Relaxed structures from a DFT study of H2 adsorbed on Mo(321) precovered with 10.8 F per nm²

They can include metastable forms and reference structures, such as a clean host or a free molecule. Learned potentials proposed many of the starting structures, and made any amorphous part.

A slab (F12H2Mo66), relaxed in rev-vdW-DF2 with the first 30 atoms held:
80
Lattice="9.9571 0 0 -1.9914 11.1768 0 0 0 25" pbc="T T F"
Mo 0 0 6
Mo 7.966 1.863 6
Mo 5.974 3.726 6
Mo 3.983 5.588 6
Mo 1.991 7.451 6
Mo 0 9.314 6
Mo 2.987 0.532 6.841
Mo 0.996 2.395 6.841
Mo 8.961 4.258 6.841
Mo 6.97 6.121 6.841
Mo 4.978 7.983 6.841
Mo 2.987 9.846 6.841
Mo 5.974 1.065 7.683
Mo 3.983 2.927 7.683
Mo 1.991 4.79 7.683
Mo 0 6.653 7.683
Mo 7.966 8.516 7.683
Mo 5.974 10.379 7.683
Mo 8.961 1.597 8.525
Mo 6.97 3.46 8.525
Mo 4.978 5.322 8.525
Mo 2.987 7.185 8.525
Mo 0.996 9.048 8.525
Mo -0.996 10.911 8.525
Mo 3.983 0.266 9.366
Mo 1.991 2.129 9.366
Mo 0 3.992 9.366
Mo 7.966 5.854 9.366
Mo 5.974 7.717 9.366
Mo 3.983 9.58 9.366
Mo 6.994 0.814 10.212
Mo 5.003 2.677 10.212
Mo 3.011 4.539 10.212
Mo 1.02 6.402 10.212
Mo -0.972 8.265 10.212
Mo 6.994 10.128 10.212
Mo 0.047 1.305 11.094
Mo 8.013 3.167 11.094
Mo 6.021 5.03 11.095
Mo 4.03 6.893 11.095
Mo 2.038 8.756 11.095
Mo 0.047 10.619 11.094
Mo 4.995 0.016 11.849
Mo 3.003 1.878 11.849
Mo 1.012 3.741 11.849
Mo -0.979 5.604 11.849
Mo 6.986 7.467 11.849
Mo 4.995 9.329 11.849
Mo 7.934 0.401 12.742
Mo 5.943 2.264 12.743
Mo 3.952 4.127 12.743
Mo 1.96 5.99 12.743
Mo -0.031 7.852 12.743
Mo 7.934 9.715 12.742
Mo 1.023 1.167 13.523
Mo 8.987 3.03 13.523
Mo 6.996 4.893 13.524
Mo 5.005 6.755 13.524
Mo 3.013 8.618 13.524
Mo 1.022 10.481 13.524
Mo 3.981 1.517 14.373
Mo 1.989 3.38 14.372
Mo -0.003 5.243 14.373
Mo 7.963 7.106 14.373
Mo 5.972 8.969 14.372
Mo 3.98 10.831 14.373
F 9.038 1.245 14.647
F -0.915 10.56 14.649
F 7.053 3.111 14.653
F 5.062 4.974 14.653
F 3.07 6.837 14.653
F 1.078 8.7 14.653
F 5.18 0.805 15.903
F 3.194 2.673 15.901
F 1.198 4.531 15.902
F -0.794 6.395 15.902
F 7.175 8.261 15.902
F 5.186 10.125 15.901
H 0.424 0.989 17.105
H 0.993 1.423 17.339

A slab (F12H2Mo66), relaxed in rev-vdW-DF2 with the first 30 atoms held:
80
Lattice="9.9571 0 0 -1.9914 11.1768 0 0 0 25" pbc="T T F"
Mo 0 0 6
Mo 7.966 1.863 6
Mo 5.974 3.726 6
Mo 3.983 5.588 6
Mo 1.991 7.451 6
Mo 0 9.314 6
Mo 2.987 0.532 6.841
Mo 0.996 2.395 6.841
Mo 8.961 4.258 6.841
Mo 6.97 6.121 6.841
Mo 4.978 7.983 6.841
Mo 2.987 9.846 6.841
Mo 5.974 1.065 7.683
Mo 3.983 2.927 7.683
Mo 1.991 4.79 7.683
Mo 0 6.653 7.683
Mo 7.966 8.516 7.683
Mo 5.974 10.379 7.683
Mo 8.961 1.597 8.525
Mo 6.97 3.46 8.525
Mo 4.978 5.322 8.525
Mo 2.987 7.185 8.525
Mo 0.996 9.048 8.525
Mo -0.996 10.911 8.525
Mo 3.983 0.266 9.366
Mo 1.991 2.129 9.366
Mo 0 3.992 9.366
Mo 7.966 5.854 9.366
Mo 5.974 7.717 9.366
Mo 3.983 9.58 9.366
Mo 6.994 0.814 10.212
Mo 5.003 2.676 10.212
Mo 3.011 4.539 10.212
Mo 1.019 6.402 10.212
Mo -0.972 8.265 10.212
Mo 6.994 10.128 10.212
Mo 0.047 1.305 11.095
Mo 8.013 3.168 11.095
Mo 6.021 5.03 11.095
Mo 4.03 6.893 11.094
Mo 2.039 8.756 11.095
Mo 0.047 10.619 11.095
Mo 4.995 0.016 11.849
Mo 3.004 1.878 11.849
Mo 1.012 3.741 11.849
Mo -0.979 5.604 11.849
Mo 6.986 7.467 11.849
Mo 4.995 9.33 11.849
Mo 7.935 0.402 12.743
Mo 5.943 2.264 12.743
Mo 3.952 4.127 12.743
Mo 1.96 5.99 12.742
Mo -0.031 7.853 12.742
Mo 7.934 9.715 12.743
Mo 1.022 1.167 13.524
Mo 8.988 3.03 13.524
Mo 6.996 4.893 13.524
Mo 5.005 6.755 13.524
Mo 3.014 8.619 13.523
Mo 1.022 10.481 13.523
Mo 3.98 1.517 14.373
Mo 1.989 3.38 14.373
Mo -0.002 5.243 14.372
Mo 7.963 7.106 14.373
Mo 5.972 8.969 14.373
Mo 3.98 10.832 14.372
F 3.068 6.834 14.648
F 1.073 8.697 14.648
F 9.045 1.249 14.653
F 7.053 3.112 14.653
F 5.061 4.974 14.653
F -0.913 10.562 14.653
F 5.181 0.805 15.902
F 3.189 2.669 15.902
F 1.201 4.535 15.902
F -0.788 6.4 15.901
F 7.172 8.257 15.903
F 5.185 10.124 15.901
H 2.444 8.424 17.109
H 3.014 8.86 17.334

A slab (F12H2Mo66), relaxed in rev-vdW-DF2 with the first 30 atoms held:
80
Lattice="9.9571 0 0 -1.9914 11.1768 0 0 0 25" pbc="T T F"
Mo 0 0 6
Mo 7.966 1.863 6
Mo 5.974 3.726 6
Mo 3.983 5.588 6
Mo 1.991 7.451 6
Mo 0 9.314 6
Mo 2.987 0.532 6.841
Mo 0.996 2.395 6.841
Mo 8.961 4.258 6.841
Mo 6.97 6.121 6.841
Mo 4.978 7.983 6.841
Mo 2.987 9.846 6.841
Mo 5.974 1.065 7.683
Mo 3.983 2.927 7.683
Mo 1.991 4.79 7.683
Mo 0 6.653 7.683
Mo 7.966 8.516 7.683
Mo 5.974 10.379 7.683
Mo 8.961 1.597 8.525
Mo 6.97 3.46 8.525
Mo 4.978 5.322 8.525
Mo 2.987 7.185 8.525
Mo 0.996 9.048 8.525
Mo -0.996 10.911 8.525
Mo 3.983 0.266 9.366
Mo 1.991 2.129 9.366
Mo 0 3.992 9.366
Mo 7.966 5.854 9.366
Mo 5.974 7.717 9.366
Mo 3.983 9.58 9.366
Mo 6.989 0.807 10.208
Mo 4.997 2.666 10.228
Mo 3.009 4.525 10.219
Mo 1.011 6.409 10.213
Mo -0.973 8.269 10.201
Mo 6.985 10.122 10.205
Mo 0.052 1.319 11.098
Mo 8.01 3.17 11.104
Mo 6.027 5.022 11.088
Mo 4.026 6.884 11.056
Mo 2.013 8.783 11.063
Mo 0.036 10.619 11.093
Mo 1.021 3.752 11.839
Mo -0.971 5.606 11.843
Mo 4.992 9.327 11.827
Mo 4.971 0 11.888
Mo 3.011 1.846 11.904
Mo 6.981 7.459 11.852
Mo 7.914 0.413 12.736
Mo 5.936 2.282 12.74
Mo 1.984 6.059 12.732
Mo 7.915 9.726 12.719
Mo 3.954 4.167 12.766
Mo 0.027 7.881 12.787
Mo 0.997 1.198 13.517
Mo 8.995 3.048 13.54
Mo 7.009 4.9 13.535
Mo 5.022 6.753 13.453
Mo 3.075 8.551 13.453
Mo 1.013 10.37 13.704
Mo 4.046 10.898 14.35
Mo 3.918 1.517 14.384
Mo 1.998 3.41 14.38
Mo 0.025 5.26 14.364
Mo 7.973 7.11 14.352
Mo 5.974 8.981 14.358
F 9.016 1.261 14.643
F 7.069 3.113 14.633
F -1.114 10.566 14.556
F 5.072 5.032 14.67
F 0.404 8.63 14.755
H 2.732 7.565 15.125
H 2.728 8.359 15.378
F 1.21 11.078 15.634
F 5.486 1.093 15.754
F 3.2 2.752 15.901
F 1.202 4.55 15.913
F -0.836 6.323 15.903
F 7.144 8.231 15.886
F 5.203 10.136 15.89

A slab (F12H2Mo66), relaxed in rev-vdW-DF2 with the first 30 atoms held:
80
Lattice="9.9571 0 0 -1.9914 11.1768 0 0 0 25" pbc="T T F"
Mo 0 0 6
Mo 7.966 1.863 6
Mo 5.974 3.726 6
Mo 3.983 5.588 6
Mo 1.991 7.451 6
Mo 0 9.314 6
Mo 2.987 0.532 6.841
Mo 0.996 2.395 6.841
Mo 8.961 4.258 6.841
Mo 6.97 6.121 6.841
Mo 4.978 7.983 6.841
Mo 2.987 9.846 6.841
Mo 5.974 1.065 7.683
Mo 3.983 2.927 7.683
Mo 1.991 4.79 7.683
Mo 0 6.653 7.683
Mo 7.966 8.516 7.683
Mo 5.974 10.379 7.683
Mo 8.961 1.597 8.525
Mo 6.97 3.46 8.525
Mo 4.978 5.322 8.525
Mo 2.987 7.185 8.525
Mo 0.996 9.048 8.525
Mo -0.996 10.911 8.525
Mo 3.983 0.266 9.366
Mo 1.991 2.129 9.366
Mo 0 3.992 9.366
Mo 7.966 5.854 9.366
Mo 5.974 7.717 9.366
Mo 3.983 9.58 9.366
Mo 6.994 0.814 10.212
Mo 5.003 2.676 10.212
Mo 3.011 4.539 10.212
Mo 1.02 6.402 10.212
Mo -0.972 8.265 10.212
Mo 6.994 10.128 10.212
Mo 0.047 1.305 11.095
Mo 8.013 3.168 11.095
Mo 6.021 5.03 11.094
Mo 4.03 6.893 11.094
Mo 2.038 8.756 11.094
Mo 0.047 10.619 11.094
Mo 4.995 0.016 11.849
Mo 3.003 1.878 11.849
Mo 1.012 3.741 11.848
Mo -0.979 5.604 11.849
Mo 6.986 7.467 11.849
Mo 4.995 9.33 11.849
Mo 7.935 0.402 12.743
Mo 5.943 2.264 12.743
Mo 3.952 4.127 12.742
Mo 1.96 5.99 12.742
Mo -0.031 7.853 12.743
Mo 7.934 9.716 12.743
Mo 1.022 1.167 13.524
Mo 8.988 3.03 13.524
Mo 6.996 4.893 13.524
Mo 5.006 6.756 13.523
Mo 3.013 8.618 13.523
Mo 1.022 10.481 13.524
Mo 3.98 1.517 14.373
Mo 1.989 3.38 14.372
Mo -0.003 5.243 14.373
Mo 7.964 7.106 14.373
Mo 5.972 8.969 14.372
Mo 3.98 10.831 14.373
F 5.06 4.973 14.65
F 3.063 6.833 14.647
F 9.045 1.249 14.653
F 7.053 3.111 14.653
F 1.079 8.7 14.653
F -0.912 10.563 14.653
F 5.18 0.806 15.902
F 3.191 2.672 15.902
F 1.204 4.537 15.901
F -0.794 6.394 15.903
F 7.178 8.263 15.901
F 5.181 10.12 15.902
H 4.361 6.685 17.111
H 4.941 7.107 17.337

A slab (F12H2Mo66), relaxed in rev-vdW-DF2 with the first 30 atoms held:
80
Lattice="9.9571 0 0 -1.9914 11.1768 0 0 0 25" pbc="T T F"
Mo 0 0 6
Mo 7.966 1.863 6
Mo 5.974 3.726 6
Mo 3.983 5.588 6
Mo 1.991 7.451 6
Mo 0 9.314 6
Mo 2.987 0.532 6.841
Mo 0.996 2.395 6.841
Mo 8.961 4.258 6.841
Mo 6.97 6.121 6.841
Mo 4.978 7.983 6.841
Mo 2.987 9.846 6.841
Mo 5.974 1.065 7.683
Mo 3.983 2.927 7.683
Mo 1.991 4.79 7.683
Mo 0 6.653 7.683
Mo 7.966 8.516 7.683
Mo 5.974 10.379 7.683
Mo 8.961 1.597 8.525
Mo 6.97 3.46 8.525
Mo 4.978 5.322 8.525
Mo 2.987 7.185 8.525
Mo 0.996 9.048 8.525
Mo -0.996 10.911 8.525
Mo 3.983 0.266 9.366
Mo 1.991 2.129 9.366
Mo 0 3.992 9.366
Mo 7.966 5.854 9.366
Mo 5.974 7.717 9.366
Mo 3.983 9.58 9.366
Mo 6.982 0.806 10.219
Mo 4.994 2.672 10.226
Mo 3.017 4.53 10.222
Mo 1.025 6.406 10.191
Mo -0.98 8.26 10.199
Mo 6.975 10.125 10.208
Mo 2.015 8.788 11.034
Mo 0.047 1.322 11.101
Mo 8.015 3.165 11.093
Mo 6.01 5.043 11.107
Mo 4.026 6.906 11.08
Mo 0.03 10.63 11.063
Mo 1.023 3.748 11.843
Mo -0.986 5.595 11.846
Mo 4.976 0.001 11.886
Mo 3.015 1.855 11.898
Mo 6.973 7.459 11.874
Mo 4.993 9.308 11.859
Mo 7.911 0.412 12.745
Mo 1.944 6.083 12.692
Mo 0.02 7.926 12.726
Mo 7.941 9.734 12.713
Mo 5.927 2.337 12.786
Mo 3.988 4.181 12.78
Mo 0.996 1.184 13.534
Mo 9.007 3.033 13.53
Mo 7.083 4.899 13.47
Mo 2.998 8.543 13.492
Mo 4.906 6.715 13.588
Mo 1.024 10.389 13.611
Mo 0.064 5.331 14.346
Mo 8.103 7.216 14.303
Mo 5.946 9.009 14.347
Mo 4.022 10.906 14.349
Mo 3.899 1.516 14.39
Mo 1.99 3.423 14.358
F 9.021 1.243 14.643
F 7.08 3.118 14.627
F -1.042 10.542 14.57
F 3.988 5.143 14.713
F 6.327 5.883 15.174
H 2.186 8.362 15.243
H 2.91 7.944 15.34
F 1.274 10.956 15.584
F 5.473 1.099 15.757
F 7.285 8.425 15.795
F 3.141 2.673 15.91
F 1.193 4.556 15.893
F -0.735 6.43 15.89
F 5.164 10.127 15.896
